Relaxed surfaces of Pd18S13P23 (P1)

Miller indices refer to the conventional cell with roughly a = 8.2 Å, b = 12.9 Å, c = 9.8 Å, alpha = 95.2°, beta = 94.4°, gamma = 71.4°. A slab's termination, or an adsorbate's site, needn't be the most stable one. Unless it was free, the lattice is the bulk crystal's, which may come from another functional.

A (001) slab (23 P, 18 Pd and 13 S atoms), relaxed in RPBE with the first 30 atoms held:
54
Lattice="8.1722 0 0 4.0445 12.2615 0 0 0 21.3547" pbc="T T F"
S 6.869 0.373 5.803
S 3.697 1.286 5.825
S 2.778 4.47 5.793
S 7.776 5.376 5.808
S 6.852 8.542 5.809
S 3.677 9.459 5.808
Pd 4.823 3.345 6.362
Pd 8.903 3.331 6.361
Pd 4.805 7.413 6.371
Pd 8.902 7.425 6.373
Pd 4.796 11.509 6.371
Pd 8.87 11.49 6.366
P 1.777 1.297 6.685
P 6.852 2.278 6.778
P 5.872 5.382 6.783
P 2.765 6.365 6.783
P 9.945 9.467 6.782
P 6.834 10.437 6.79
S 2.047 1.075 9.001
P 7.126 2.042 9.005
P 6.118 5.107 9.009
P 3.045 6.125 9.007
P 10.189 9.202 9.005
P 7.115 10.212 9.018
Pd 4.097 0.014 9.431
Pd 8.164 0.004 9.418
Pd 4.071 4.08 9.422
Pd 8.159 4.076 9.425
Pd 4.054 8.177 9.419
Pd 8.142 8.18 9.427
P 5.117 2.062 9.915
P 2.027 3.098 9.924
P 9.173 6.142 9.885
P 6.094 7.149 9.885
P 5.07 10.221 9.894
P 10.171 11.256 9.873
P 5.382 1.819 12.132
P 2.259 2.785 12.136
P 9.442 5.904 12.105
P 6.332 6.878 12.105
P 5.346 9.984 12.11
P 10.414 10.975 12.106
Pd 3.337 0.763 12.527
Pd 7.411 0.752 12.534
Pd 3.302 4.839 12.511
Pd 7.404 4.852 12.525
Pd 3.302 8.939 12.509
Pd 7.379 8.923 12.511
S 8.527 2.804 13.099
S 5.355 3.727 13.094
S 4.425 6.89 13.075
S 9.429 7.809 13.075
S 8.505 10.975 13.064
S 5.335 11.89 13.084

A (001) slab with H added as an adsorbate (1 H, 23 P, 18 Pd and 13 S atoms), relaxed in RPBE with the first 30 atoms held:
55
Lattice="8.1722 0 0 4.0445 12.2615 0 0 0 21.3547" pbc="T T F"
S 8.521 2.813 5.799
S 5.347 3.733 5.801
S 4.42 6.898 5.821
S 9.421 7.814 5.82
S 8.499 10.983 5.829
S 5.327 11.897 5.814
Pd 3.329 0.77 6.368
Pd 7.404 0.76 6.361
Pd 3.294 4.847 6.383
Pd 7.396 4.86 6.37
Pd 3.294 8.946 6.383
Pd 7.372 8.931 6.383
P 5.373 1.825 6.766
P 2.253 2.795 6.765
P 9.432 5.91 6.795
P 6.326 6.887 6.794
P 5.337 9.99 6.788
P 10.408 10.983 6.789
P 5.112 2.06 8.988
P 2.028 3.11 8.983
P 9.167 6.141 9.022
P 6.095 7.155 9.021
P 5.065 10.219 9.01
P 10.172 11.259 9.027
Pd 4.097 0.014 9.424
Pd 8.164 0.004 9.437
Pd 4.071 4.08 9.433
Pd 8.159 4.076 9.43
Pd 4.054 8.177 9.436
Pd 8.142 8.18 9.428
S 2.05 1.127 9.865
P 7.144 2.034 9.927
P 6.119 5.102 9.885
P 3.041 6.117 9.898
P 10.186 9.204 9.879
P 7.108 10.232 9.9
P 5.864 5.363 12.096
P 2.752 6.348 12.114
P 9.929 9.462 12.089
P 6.827 10.463 12.135
P 6.89 2.265 12.178
Pd 4.792 7.396 12.502
Pd 8.887 7.422 12.497
Pd 4.844 3.321 12.584
Pd 8.873 11.482 12.575
Pd 8.906 3.327 12.71
Pd 4.801 11.495 12.658
S 3.67 9.434 13.045
S 6.869 0.345 13.14
S 7.769 5.389 13.064
S 6.844 8.531 13.068
P 1.707 1.275 13.202
S 2.796 4.472 13.155
S 3.856 1.265 13.357
H 1.452 1.252 14.612

A (001) slab with S added as an adsorbate (23 P, 18 Pd and 14 S atoms), relaxed in RPBE with the first 30 atoms held:
55
Lattice="8.1722 0 0 4.0445 12.2615 0 0 0 21.3547" pbc="T T F"
S 8.521 2.813 5.799
S 5.347 3.733 5.801
S 4.42 6.898 5.821
S 9.421 7.814 5.82
S 8.499 10.983 5.829
S 5.327 11.897 5.814
Pd 3.329 0.77 6.368
Pd 7.404 0.76 6.361
Pd 3.294 4.847 6.383
Pd 7.396 4.86 6.37
Pd 3.294 8.946 6.383
Pd 7.372 8.931 6.383
P 5.373 1.825 6.766
P 2.253 2.795 6.765
P 9.432 5.91 6.795
P 6.326 6.887 6.794
P 5.337 9.99 6.788
P 10.408 10.983 6.789
P 5.112 2.06 8.988
P 2.028 3.11 8.983
P 9.167 6.141 9.022
P 6.095 7.155 9.021
P 5.065 10.219 9.01
P 10.172 11.259 9.027
Pd 4.097 0.014 9.424
Pd 8.164 0.004 9.437
Pd 4.071 4.08 9.433
Pd 8.159 4.076 9.43
Pd 4.054 8.177 9.436
Pd 8.142 8.18 9.428
S 2.047 1.129 9.875
P 7.138 2.031 9.923
P 6.119 5.106 9.891
P 3.041 6.12 9.891
P 10.187 9.202 9.872
P 7.105 10.23 9.901
P 5.863 5.383 12.101
P 2.755 6.367 12.103
P 9.929 9.473 12.074
P 6.821 10.473 12.133
P 6.866 2.262 12.156
Pd 4.792 7.419 12.489
Pd 8.888 7.435 12.496
Pd 8.866 11.498 12.526
Pd 4.839 3.341 12.584
Pd 4.805 11.517 12.668
Pd 8.889 3.321 12.762
S 3.669 9.452 13.036
S 6.843 0.35 13.112
S 2.806 4.508 13.142
S 7.747 5.415 13.097
S 6.844 8.547 13.071
P 1.73 1.271 13.297
S 3.886 1.263 13.352
S 1.131 1.978 15.086
